Relaxed structures from a DFT study of interstitial He at the single Shockley stacking fault (3,1) on (0001) in SiC (P63mc); 4H polytype

They can include metastable forms, forms that only their symmetry keeps from distorting, and reference structures, such as a clean host or a free molecule. Many lattices were held, and may come from another functional. Learned potentials proposed many of the starting structures, and made any amorphous part.

A periodic cell with the fault and a point defect at one site (144 C, 1 He and 144 Si atoms), relaxed in r2SCAN:
289
Lattice="9.2277 -5.3276 0 0 10.6552 0 -1.538 -0.8879 30.2142" pbc="T T T"
Si 4.615 -2.664 0.001
Si 7.691 -2.664 0.001
Si 0.001 0 0.001
Si 3.077 -0.001 0.001
Si 6.153 0 0.001
Si 1.539 2.663 0.001
Si 4.615 2.663 0.001
Si 7.691 2.663 0.001
Si 0.001 5.327 0.001
Si 3.077 5.327 0.001
Si 6.153 5.327 0.001
Si 1.539 7.991 0.001
C 4.615 -2.664 1.894
C 7.691 -2.664 1.894
C 0.001 0 1.894
C 3.077 0 1.894
C 6.153 0 1.894
C 1.539 2.664 1.894
C 4.615 2.664 1.894
C 7.691 2.664 1.894
C 0.001 5.327 1.894
C 3.077 5.327 1.894
C 6.153 5.327 1.894
C 1.539 7.991 1.894
Si 7.691 -4.44 2.517
Si 3.077 -1.776 2.517
Si 6.153 -1.776 2.517
Si 1.539 0.888 2.517
Si 4.615 0.888 2.517
Si 7.691 0.888 2.517
Si 0.001 3.551 2.517
Si 3.077 3.551 2.517
Si 6.153 3.551 2.517
Si 1.539 6.215 2.517
Si 4.615 6.215 2.517
Si 0.001 8.879 2.517
C 7.691 -4.44 4.404
C 3.077 -1.776 4.404
C 6.153 -1.776 4.404
C 1.54 0.888 4.405
C 4.615 0.888 4.404
C 7.691 0.888 4.404
C 0.002 3.552 4.404
C 3.077 3.552 4.404
C 6.153 3.552 4.404
C 1.54 6.215 4.404
C 4.615 6.215 4.404
C 0.001 8.879 4.404
Si 6.153 -3.552 5.035
Si 1.539 -0.888 5.035
Si 4.615 -0.888 5.035
Si 7.691 -0.888 5.035
Si 0.001 1.776 5.035
Si 3.077 1.776 5.035
Si 6.153 1.776 5.035
Si 1.539 4.439 5.035
Si 4.615 4.439 5.035
Si 7.691 4.439 5.035
Si 0.001 7.103 5.035
Si 3.077 7.103 5.035
C 6.153 -3.552 6.928
C 1.539 -0.888 6.928
C 4.615 -0.888 6.928
C 7.691 -0.888 6.928
C 0.001 1.775 6.928
C 3.077 1.775 6.928
C 6.153 1.775 6.928
C 1.539 4.439 6.928
C 4.615 4.439 6.928
C 7.691 4.439 6.928
C 0.001 7.103 6.928
C 3.077 7.103 6.928
Si 7.691 -4.44 7.551
Si 3.077 -1.776 7.551
Si 6.153 -1.776 7.551
Si 1.539 0.887 7.551
Si 4.615 0.887 7.551
Si 7.691 0.887 7.551
Si 0.001 3.551 7.551
Si 3.077 3.551 7.551
Si 6.153 3.551 7.551
Si 1.539 6.215 7.551
Si 4.615 6.215 7.551
Si 0.001 8.879 7.551
C 7.69 -4.441 9.438
C 3.077 -1.776 9.438
C 6.153 -1.777 9.438
C 1.538 0.887 9.438
C 4.614 0.887 9.438
C 7.69 0.887 9.438
C 0.001 3.551 9.438
C 3.076 3.551 9.438
C 6.152 3.551 9.438
C 1.538 6.215 9.438
C 4.614 6.215 9.438
C 0 8.879 9.438
Si 4.615 -2.665 10.068
Si 7.691 -2.665 10.068
Si 0.001 -0.001 10.069
Si 3.076 -0.001 10.069
Si 6.152 -0.001 10.068
Si 1.538 2.663 10.069
Si 4.614 2.663 10.068
Si 7.69 2.663 10.068
Si 0.001 5.327 10.068
Si 3.076 5.327 10.068
Si 6.152 5.327 10.069
Si 1.539 7.991 10.068
C 4.615 -2.665 11.962
C 7.691 -2.665 11.961
C 0.001 -0.001 11.962
C 3.076 -0.001 11.962
C 6.153 -0.001 11.962
C 1.538 2.663 11.962
C 4.613 2.662 11.961
C 7.69 2.663 11.962
C 0.001 5.327 11.962
C 3.076 5.327 11.962
C 6.152 5.326 11.962
C 1.539 7.992 11.961
Si 7.69 -4.441 12.585
Si 3.077 -1.777 12.585
Si 6.154 -1.778 12.584
Si 1.538 0.887 12.588
Si 4.614 0.887 12.585
Si 7.69 0.887 12.586
Si 6.151 3.55 12.584
Si 0.001 3.551 12.585
Si 3.076 3.551 12.585
Si 1.539 6.217 12.584
Si 4.614 6.215 12.586
Si 0 8.879 12.585
C 7.69 -4.442 14.473
C 3.078 -1.776 14.473
C 6.156 -1.779 14.471
C 1.539 0.887 14.476
C 4.615 0.886 14.473
C 7.691 0.887 14.474
C 6.149 3.549 14.471
C 0.002 3.552 14.473
C 3.076 3.552 14.473
C 1.539 6.219 14.471
C 4.614 6.215 14.474
C -0.001 8.879 14.473
Si 6.153 -3.554 15.1
Si 1.539 -0.891 15.101
Si 4.62 -0.892 15.092
Si 7.692 -0.888 15.1
Si -0.001 1.776 15.101
Si 3.078 1.776 15.101
Si 6.152 1.773 15.1
Si 1.539 4.445 15.092
Si 4.613 4.439 15.1
Si 7.685 4.436 15.092
Si 0 7.104 15.1
Si 3.078 7.104 15.1
C 6.153 -3.556 16.989
C 1.538 -0.895 16.986
C 4.634 -0.9 16.979
C 7.694 -0.888 16.989
C -0.005 1.778 16.986
C 3.082 1.778 16.986
C 6.152 1.772 16.989
C 4.611 4.44 16.989
C 7.671 4.427 16.979
C 1.539 4.461 16.979
C -0.002 7.105 16.989
C 3.079 7.105 16.989
Si 4.619 -2.67 17.621
Si 7.689 -2.664 17.618
Si -0.038 -0.023 17.604
Si 3.115 -0.023 17.604
Si 6.159 -0.002 17.621
Si 1.539 2.707 17.604
Si 4.615 2.663 17.618
Si 7.686 2.657 17.621
Si -0.001 5.333 17.621
Si 3.079 5.333 17.621
Si 6.146 5.325 17.621
Si 1.539 7.99 17.618
He 1.539 0.887 18.457
C 4.617 -2.667 19.514
C 7.685 -2.662 19.513
C -0.025 -0.016 19.521
C 3.102 -0.016 19.521
C 6.156 -0.002 19.514
C 1.539 2.692 19.521
C 4.62 2.666 19.513
C 7.688 2.66 19.514
C 0 5.33 19.514
C 3.077 5.33 19.514
C 6.149 5.326 19.514
C 1.538 7.984 19.513
Si 6.152 -3.555 20.144
Si 1.538 -0.901 20.149
Si 7.692 -0.888 20.144
Si -0.01 1.781 20.15
Si 3.087 1.781 20.149
Si 6.153 1.773 20.144
Si 4.613 4.44 20.144
Si -0.001 7.103 20.144
Si 3.078 7.103 20.144
Si 4.624 -0.895 20.152
Si 7.68 4.433 20.152
Si 1.538 4.45 20.152
C 6.152 -3.554 22.039
C 1.538 -0.89 22.04
C 4.618 -0.892 22.044
C 7.691 -0.889 22.039
C -0.001 1.775 22.04
C 3.077 1.775 22.04
C 6.151 1.773 22.039
C 1.538 4.443 22.044
C 4.612 4.439 22.039
C 7.685 4.436 22.044
C -0.001 7.103 22.039
C 3.077 7.103 22.039
Si 4.615 -2.666 22.665
Si 7.689 -2.665 22.664
Si -0.002 -0.003 22.662
Si 3.078 -0.003 22.662
Si 6.153 -0.002 22.665
Si 1.538 2.665 22.662
Si 4.614 2.663 22.664
Si 7.688 2.661 22.665
Si 0 5.328 22.665
Si 3.076 5.328 22.665
Si 6.15 5.326 22.665
Si 1.538 7.989 22.664
C 0 -0.001 24.55
C 3.076 -0.001 24.55
C 1.538 2.663 24.55
C 4.614 -2.666 24.552
C 7.689 -2.665 24.55
C 6.152 -0.001 24.552
C 4.614 2.663 24.551
C 7.689 2.662 24.552
C -0.001 5.327 24.552
C 3.076 5.327 24.552
C 6.151 5.326 24.552
C 1.538 7.99 24.551
Si 7.689 -4.441 25.181
Si 3.076 -1.777 25.181
Si 6.152 -1.777 25.182
Si 1.538 0.887 25.18
Si 4.614 0.887 25.181
Si 7.69 0.887 25.183
Si 0 3.551 25.181
Si 3.076 3.551 25.181
Si 6.152 3.55 25.182
Si 1.538 6.214 25.182
Si 4.614 6.214 25.183
Si 0 8.878 25.181
C 7.69 -4.441 27.074
C 3.076 -1.777 27.074
C 6.152 -1.777 27.075
C 1.538 0.887 27.073
C 4.614 0.887 27.074
C 7.69 0.887 27.075
C 0 3.551 27.074
C 3.076 3.551 27.074
C 6.152 3.551 27.075
C 1.538 6.215 27.075
C 4.614 6.215 27.075
C 0 8.878 27.074
Si 4.614 -2.665 27.698
Si 7.69 -2.665 27.697
Si 0 -0.001 27.697
Si 3.076 -0.001 27.697
Si 6.152 -0.001 27.698
Si 1.538 2.663 27.697
Si 4.614 2.663 27.698
Si 7.69 2.663 27.698
Si 0 5.327 27.698
Si 3.076 5.327 27.698
Si 6.152 5.327 27.698
Si 1.538 7.991 27.697
C 4.615 -2.664 29.585
C 7.691 -2.664 29.585
C 0.001 -0.001 29.584
C 3.077 -0.001 29.584
C 6.153 -0.001 29.585
C 1.539 2.663 29.584
C 4.615 2.663 29.585
C 7.691 2.663 29.585
C 0.001 5.327 29.585
C 3.077 5.327 29.585
C 6.153 5.327 29.585
C 1.539 7.991 29.585

A periodic cell with the fault and a point defect at one site (144 C, 1 He and 144 Si atoms), relaxed in r2SCAN:
289
Lattice="9.2277 -5.3276 0 0 10.6552 0 -1.538 -0.8879 30.2142" pbc="T T T"
Si 4.615 -2.664 0
Si 7.691 -2.664 0
Si 0.001 0 0
Si 3.077 -0.001 0
Si 6.153 0 0
Si 1.539 2.663 0
Si 4.615 2.663 0
Si 7.691 2.663 0
Si 0.001 5.327 0
Si 3.077 5.327 0
Si 6.153 5.327 0
Si 1.539 7.991 0
C 4.615 -2.664 1.893
C 7.691 -2.664 1.893
C 0.002 0 1.893
C 3.077 0 1.893
C 6.153 0 1.893
C 1.539 2.664 1.893
C 4.615 2.664 1.893
C 7.691 2.664 1.893
C 0.002 5.327 1.893
C 3.077 5.327 1.893
C 6.153 5.327 1.893
C 1.54 7.991 1.893
Si 7.691 -4.44 2.516
Si 3.077 -1.776 2.516
Si 6.153 -1.776 2.516
Si 1.54 0.888 2.517
Si 4.615 0.888 2.516
Si 7.691 0.888 2.516
Si 0.002 3.551 2.516
Si 3.077 3.551 2.516
Si 6.153 3.552 2.516
Si 1.539 6.215 2.516
Si 4.615 6.215 2.516
Si 0.002 8.879 2.516
C 7.691 -4.44 4.403
C 3.078 -1.776 4.403
C 6.154 -1.776 4.403
C 1.54 0.888 4.404
C 4.615 0.888 4.403
C 7.691 0.888 4.403
C 0.002 3.551 4.403
C 3.078 3.551 4.403
C 6.154 3.551 4.403
C 1.54 6.215 4.403
C 4.616 6.215 4.403
C 0.002 8.879 4.403
Si 6.153 -3.552 5.034
Si 1.54 -0.888 5.034
Si 4.615 -0.888 5.033
Si 7.691 -0.888 5.033
Si 0.002 1.776 5.034
Si 3.077 1.776 5.034
Si 6.153 1.775 5.033
Si 1.54 4.439 5.033
Si 4.615 4.439 5.033
Si 7.691 4.439 5.034
Si 0.002 7.103 5.034
Si 3.078 7.103 5.033
C 6.153 -3.552 6.927
C 1.539 -0.889 6.927
C 4.615 -0.889 6.926
C 7.691 -0.889 6.926
C 0.001 1.775 6.927
C 3.077 1.775 6.927
C 6.153 1.775 6.926
C 1.539 4.439 6.926
C 4.615 4.439 6.926
C 7.691 4.439 6.927
C 0.001 7.103 6.927
C 3.077 7.103 6.926
Si 3.077 -1.777 7.549
Si 6.153 -1.776 7.549
Si 4.615 0.887 7.549
Si 7.691 0.887 7.549
Si 0.001 3.551 7.549
Si 3.077 3.551 7.549
Si 6.152 3.551 7.549
Si 1.539 6.215 7.549
Si 4.615 6.215 7.549
Si 7.691 -4.44 7.55
Si 1.539 0.887 7.55
Si 0.001 8.879 7.55
C 7.69 -4.441 9.437
C 3.077 -1.778 9.436
C 6.152 -1.777 9.436
C 1.538 0.887 9.437
C 4.614 0.886 9.436
C 7.69 0.887 9.436
C 6.151 3.55 9.436
C 0 3.552 9.436
C 3.076 3.551 9.436
C 1.539 6.215 9.436
C 4.614 6.214 9.436
C 0 8.878 9.437
Si 4.616 -2.666 10.066
Si 7.69 -2.664 10.066
Si 0 -0.001 10.069
Si 3.077 -0.002 10.066
Si 6.152 -0.001 10.067
Si 1.538 2.664 10.066
Si 4.612 2.662 10.066
Si 7.689 2.663 10.066
Si 0 5.329 10.066
Si 3.076 5.327 10.067
Si 6.152 5.326 10.066
Si 1.539 7.99 10.066
C 4.618 -2.667 11.958
C 7.691 -2.662 11.959
C 0 -0.001 11.962
C 3.078 -0.003 11.959
C 6.152 -0.001 11.961
C 1.537 2.665 11.959
C 4.61 2.66 11.959
C 7.687 2.662 11.959
C 0 5.332 11.958
C 3.076 5.326 11.961
C 6.15 5.324 11.959
C 1.541 7.99 11.959
Si 7.687 -4.439 12.584
Si 3.082 -1.78 12.577
Si 6.154 -1.777 12.585
Si 1.541 0.888 12.583
Si 4.613 0.885 12.585
Si 7.689 0.888 12.585
Si 6.146 3.547 12.577
Si 0 3.558 12.577
Si 3.074 3.551 12.585
Si 1.54 6.216 12.585
Si 4.615 6.213 12.585
Si 0 8.875 12.583
C 7.679 -4.434 14.465
C 3.1 -1.791 14.465
C 6.156 -1.776 14.474
C 1.55 0.894 14.465
C 4.614 0.883 14.475
C 7.687 0.889 14.475
C 6.128 3.537 14.465
C 0.001 3.578 14.465
C 3.073 3.552 14.475
C 1.541 6.217 14.475
C 4.615 6.211 14.475
C 0 8.865 14.465
Si 6.151 -3.552 15.1
Si 1.585 -0.916 15.082
Si 4.624 -0.89 15.102
Si 7.686 -0.881 15.102
Si 0 1.829 15.082
Si 3.077 1.776 15.1
Si 6.147 1.767 15.102
Si 1.542 4.447 15.102
Si 4.605 4.438 15.102
Si 7.643 4.412 15.082
Si 0 7.101 15.1
Si 3.082 7.095 15.102
He 0 0.001 15.736
C 6.153 -3.553 16.991
C 1.551 -0.896 17.001
C 4.618 -0.89 16.99
C 7.69 -0.886 16.991
C 0 1.79 17.001
C 3.075 1.774 16.991
C 6.149 1.773 16.991
C 1.539 4.442 16.991
C 4.611 4.437 16.991
C 7.678 4.431 17.001
C 0 7.104 16.991
C 3.079 7.101 16.991
Si 4.616 -2.666 17.621
Si 7.691 -2.661 17.625
Si 3.08 -0.004 17.625
Si 6.152 -0.001 17.622
Si 1.538 2.667 17.625
Si 4.612 2.661 17.622
Si 7.686 2.661 17.625
Si 0.001 5.329 17.621
Si 3.076 5.327 17.622
Si 6.149 5.324 17.625
Si 1.542 7.989 17.625
Si 0 -0.001 17.68
C 4.614 -2.665 19.516
C 7.689 -2.664 19.519
C 0 -0.001 19.544
C 3.077 0 19.519
C 6.152 -0.001 19.516
C 1.54 2.663 19.519
C 4.615 2.663 19.516
C 7.69 2.661 19.519
C 0 5.326 19.516
C 3.076 5.327 19.516
C 6.151 5.327 19.519
C 1.538 7.989 19.519
Si 6.151 -3.552 20.148
Si 4.615 -0.889 20.146
Si 7.69 -0.888 20.146
Si 3.077 1.775 20.148
Si 6.152 1.774 20.146
Si 1.539 4.439 20.146
Si 4.613 4.438 20.146
Si 0 7.101 20.148
Si 3.077 7.102 20.146
Si 1.544 -0.892 20.154
Si 0 1.781 20.154
Si 7.684 4.435 20.154
C 6.151 -3.553 22.041
C 1.539 -0.89 22.044
C 4.614 -0.89 22.04
C 7.69 -0.889 22.04
C 0 1.776 22.044
C 3.076 1.775 22.041
C 6.151 1.774 22.04
C 1.538 4.439 22.04
C 4.613 4.438 22.04
C 7.688 4.437 22.044
C 0 7.102 22.041
C 3.076 7.102 22.04
Si 4.614 -2.665 22.664
Si 7.689 -2.664 22.665
Si 0 -0.001 22.665
Si 3.077 -0.001 22.665
Si 6.152 -0.001 22.664
Si 1.539 2.663 22.665
Si 4.614 2.662 22.664
Si 7.689 2.661 22.665
Si 0 5.326 22.664
Si 3.076 5.326 22.664
Si 6.15 5.326 22.665
Si 1.538 7.989 22.665
C 4.614 -2.665 24.551
C 7.689 -2.665 24.552
C 0 -0.001 24.552
C 3.076 -0.001 24.552
C 6.152 -0.001 24.551
C 1.538 2.663 24.552
C 4.614 2.663 24.551
C 7.69 2.662 24.552
C 0 5.326 24.551
C 3.076 5.327 24.551
C 6.151 5.327 24.552
C 1.538 7.99 24.552
Si 7.689 -4.441 25.181
Si 3.076 -1.777 25.182
Si 6.152 -1.777 25.182
Si 1.538 0.887 25.181
Si 4.614 0.887 25.182
Si 7.69 0.886 25.182
Si 0 3.551 25.182
Si 3.076 3.551 25.182
Si 6.152 3.551 25.182
Si 1.538 6.214 25.182
Si 4.614 6.215 25.182
Si 0 8.878 25.181
C 7.69 -4.441 27.074
C 3.076 -1.777 27.075
C 6.152 -1.777 27.075
C 1.538 0.887 27.074
C 4.614 0.887 27.075
C 7.69 0.887 27.075
C 0 3.551 27.075
C 3.076 3.551 27.075
C 6.152 3.551 27.075
C 1.538 6.214 27.075
C 4.614 6.215 27.075
C 0 8.878 27.074
Si 4.614 -2.665 27.698
Si 7.69 -2.665 27.697
Si 0 -0.001 27.697
Si 3.076 -0.001 27.697
Si 6.152 -0.001 27.698
Si 1.539 2.663 27.698
Si 4.614 2.663 27.698
Si 7.69 2.663 27.697
Si 0.001 5.327 27.698
Si 3.076 5.327 27.698
Si 6.152 5.327 27.698
Si 1.538 7.99 27.697
C 4.615 -2.664 29.584
C 7.691 -2.664 29.584
C 0.001 -0.001 29.584
C 3.077 -0.001 29.584
C 6.153 -0.001 29.584
C 1.539 2.663 29.584
C 4.615 2.663 29.584
C 7.691 2.663 29.584
C 0.001 5.327 29.584
C 3.077 5.327 29.584
C 6.153 5.327 29.584
C 1.539 7.991 29.584

A periodic cell with the fault and a point defect at one site (144 C, 1 He and 144 Si atoms), relaxed in r2SCAN:
289
Lattice="9.2277 -5.3276 0 0 10.6552 0 -1.538 -0.8879 30.2142" pbc="T T T"
Si 4.615 -2.664 0
Si 7.691 -2.664 0
Si 0.001 0 0
Si 3.077 0 0
Si 6.153 0 0
Si 1.539 2.663 0
Si 4.615 2.663 0
Si 7.691 2.663 0
Si 0.001 5.327 0
Si 3.077 5.327 0
Si 6.153 5.327 0
Si 1.539 7.991 0.001
C 4.615 -2.664 1.893
C 7.691 -2.664 1.893
C 0.001 0 1.893
C 3.077 0 1.893
C 6.153 0 1.893
C 1.539 2.664 1.893
C 4.615 2.664 1.893
C 7.691 2.664 1.893
C 0.001 5.327 1.893
C 3.077 5.327 1.893
C 6.153 5.327 1.893
C 1.539 7.991 1.893
Si 7.691 -4.44 2.516
Si 3.077 -1.776 2.516
Si 6.153 -1.776 2.516
Si 1.539 0.888 2.516
Si 4.615 0.888 2.516
Si 7.691 0.888 2.516
Si 0.001 3.551 2.516
Si 3.077 3.551 2.516
Si 6.153 3.552 2.516
Si 1.539 6.215 2.516
Si 4.615 6.215 2.516
Si 0.001 8.879 2.516
C 7.691 -4.44 4.403
C 3.077 -1.776 4.403
C 6.153 -1.776 4.403
C 1.539 0.888 4.403
C 4.615 0.888 4.403
C 7.691 0.888 4.403
C 0.001 3.551 4.403
C 3.077 3.551 4.403
C 6.153 3.552 4.403
C 1.539 6.215 4.403
C 4.615 6.215 4.403
C 0.001 8.879 4.403
Si 6.153 -3.552 5.033
Si 1.539 -0.888 5.033
Si 4.615 -0.888 5.033
Si 7.691 -0.888 5.033
Si 0.001 1.776 5.033
Si 3.077 1.776 5.033
Si 6.153 1.776 5.033
Si 1.539 4.439 5.033
Si 4.615 4.439 5.033
Si 7.691 4.439 5.033
Si 0.001 7.103 5.033
Si 3.077 7.103 5.033
C 6.152 -3.552 6.925
C 1.539 -0.889 6.926
C 4.615 -0.889 6.926
C 7.69 -0.889 6.925
C 0.001 1.775 6.926
C 3.077 1.775 6.926
C 6.153 1.775 6.925
C 1.539 4.439 6.926
C 4.615 4.439 6.925
C 7.691 4.439 6.926
C 0.001 7.102 6.926
C 3.077 7.102 6.925
Si 7.69 -4.44 7.548
Si 3.077 -1.778 7.548
Si 6.153 -1.777 7.549
Si 1.539 0.887 7.549
Si 4.615 0.887 7.548
Si 7.691 0.887 7.549
Si 0 3.551 7.548
Si 3.077 3.551 7.548
Si 6.153 3.551 7.549
Si 1.539 6.215 7.549
Si 4.615 6.215 7.549
Si 0.001 8.878 7.548
C 7.689 -4.441 9.435
C 3.077 -1.779 9.435
C 6.152 -1.777 9.436
C 1.538 0.887 9.435
C 4.615 0.887 9.435
C 7.69 0.887 9.436
C -0.001 3.551 9.435
C 3.077 3.551 9.435
C 6.152 3.55 9.436
C 1.538 6.214 9.436
C 4.614 6.214 9.435
C 0 8.877 9.435
Si 4.615 -2.666 10.066
Si 7.69 -2.665 10.066
Si -0.002 -0.003 10.062
Si 3.079 -0.003 10.062
Si 6.153 -0.002 10.066
Si 1.538 2.665 10.062
Si 4.614 2.663 10.066
Si 7.689 2.662 10.066
Si 0 5.327 10.066
Si 3.076 5.327 10.066
Si 6.151 5.326 10.066
Si 1.538 7.99 10.066
C 4.616 -2.666 11.959
C 7.69 -2.665 11.96
C -0.004 -0.004 11.952
C 3.081 -0.004 11.952
C 6.154 -0.002 11.959
C 1.538 2.667 11.952
C 4.614 2.663 11.96
C 7.688 2.662 11.959
C 0 5.329 11.959
C 3.076 5.329 11.959
C 6.15 5.325 11.959
C 1.538 7.99 11.96
Si 7.688 -4.442 12.58
Si 3.079 -1.778 12.58
Si 6.153 -1.777 12.585
Si 1.538 0.887 12.56
Si 4.617 0.885 12.58
Si 7.69 0.887 12.585
Si 0.001 3.553 12.58
Si 3.076 3.553 12.58
Si 6.152 3.55 12.585
Si 1.538 6.215 12.585
Si 4.614 6.214 12.585
Si -0.002 8.877 12.58
C 1.539 0.887 14.424
C 7.681 -4.442 14.469
C 3.083 -1.785 14.469
C 6.152 -1.777 14.475
C 4.624 0.885 14.469
C 7.69 0.887 14.474
C -0.003 3.56 14.469
C 3.08 3.56 14.469
C 6.153 3.551 14.475
C 1.538 6.214 14.475
C 4.615 6.215 14.474
C -0.005 8.87 14.469
Si 6.148 -3.551 15.102
Si 1.539 -0.915 15.082
Si 4.615 -0.889 15.101
Si 7.687 -0.886 15.102
Si -0.022 1.788 15.082
Si 3.099 1.788 15.082
Si 6.157 1.776 15.102
Si 1.538 4.439 15.101
Si 4.618 4.442 15.102
Si 7.69 4.439 15.101
Si -0.001 7.098 15.102
Si 3.078 7.098 15.102
He 1.539 0.887 16.36
C 6.145 -3.552 16.992
C 1.539 -0.936 17.008
C 4.623 -0.894 16.992
C 7.686 -0.884 16.992
C -0.04 1.798 17.008
C 3.117 1.798 17.008
C 6.159 1.776 16.992
C 1.539 4.448 16.992
C 4.619 4.444 16.992
C 7.682 4.434 16.992
C -0.002 7.096 16.992
C 3.079 7.096 16.992
Si 4.612 -2.669 17.624
Si 7.67 -2.653 17.63
Si -0.021 -0.014 17.641
Si 3.098 -0.014 17.641
Si 6.154 0.003 17.623
Si 1.539 2.688 17.641
Si 4.635 2.675 17.63
Si 7.693 2.659 17.624
Si -0.004 5.326 17.623
Si 3.081 5.326 17.623
Si 6.15 5.331 17.624
Si 1.538 7.967 17.63
C 4.613 -2.665 19.518
C 7.684 -2.661 19.523
C -0.003 -0.003 19.527
C 3.08 -0.003 19.527
C 6.152 0 19.518
C 1.538 2.667 19.527
C 4.621 2.667 19.523
C 7.691 2.663 19.518
C -0.001 5.326 19.518
C 3.077 5.325 19.518
C 6.153 5.328 19.518
C 1.538 7.983 19.523
Si 1.538 -0.893 20.148
Si 7.688 -0.887 20.15
Si -0.003 1.777 20.148
Si 3.08 1.777 20.148
Si 4.616 4.44 20.15
Si 0 7.101 20.15
Si 3.077 7.1 20.15
Si 6.15 -3.552 20.15
Si 4.617 -0.891 20.152
Si 6.154 1.775 20.15
Si 1.538 4.442 20.152
Si 7.687 4.437 20.152
C 6.151 -3.553 22.043
C 1.538 -0.89 22.041
C 4.615 -0.89 22.043
C 7.69 -0.888 22.043
C -0.001 1.775 22.041
C 3.076 1.775 22.041
C 6.152 1.774 22.043
C 1.538 4.44 22.043
C 4.614 4.439 22.043
C 7.688 4.438 22.043
C -0.001 7.102 22.043
C 3.077 7.102 22.043
Si 4.614 -2.666 22.667
Si 7.689 -2.665 22.665
Si 0 -0.001 22.665
Si 3.076 -0.001 22.665
Si 6.152 -0.001 22.667
Si 1.538 2.663 22.665
Si 4.614 2.663 22.665
Si 7.689 2.662 22.667
Si 0 5.327 22.667
Si 3.076 5.327 22.667
Si 6.151 5.326 22.667
Si 1.538 7.99 22.665
C 4.614 -2.665 24.553
C 7.69 -2.665 24.552
C 0 -0.001 24.551
C 3.076 -0.001 24.551
C 6.152 -0.001 24.553
C 1.538 2.663 24.551
C 4.614 2.663 24.552
C 7.69 2.663 24.553
C 0 5.327 24.553
C 3.076 5.327 24.553
C 6.152 5.327 24.553
C 1.538 7.99 24.552
Si 7.69 -4.441 25.182
Si 3.076 -1.777 25.182
Si 6.152 -1.777 25.183
Si 1.538 0.887 25.181
Si 4.614 0.887 25.182
Si 7.69 0.887 25.183
Si 0 3.551 25.182
Si 3.076 3.551 25.182
Si 6.152 3.551 25.183
Si 1.538 6.215 25.183
Si 4.614 6.215 25.183
Si 0 8.878 25.182
C 7.69 -4.44 27.075
C 3.076 -1.777 27.075
C 6.152 -1.777 27.075
C 1.538 0.887 27.074
C 4.614 0.887 27.075
C 7.69 0.887 27.076
C 0.001 3.551 27.075
C 3.076 3.551 27.075
C 6.152 3.551 27.075
C 1.538 6.215 27.075
C 4.614 6.215 27.076
C 0.001 8.879 27.075
Si 4.614 -2.664 27.698
Si 7.69 -2.665 27.698
Si 0.001 -0.001 27.698
Si 3.076 -0.001 27.698
Si 6.152 -0.001 27.698
Si 1.539 2.663 27.698
Si 4.614 2.663 27.698
Si 7.69 2.663 27.698
Si 0.001 5.327 27.698
Si 3.077 5.327 27.698
Si 6.152 5.327 27.698
Si 1.539 7.991 27.698
C 4.615 -2.664 29.585
C 7.691 -2.664 29.585
C 0.001 0 29.585
C 3.077 0 29.585
C 6.153 0 29.585
C 1.539 2.663 29.585
C 4.615 2.663 29.585
C 7.691 2.663 29.585
C 0.001 5.327 29.585
C 3.077 5.327 29.585
C 6.153 5.327 29.585
C 1.539 7.991 29.585
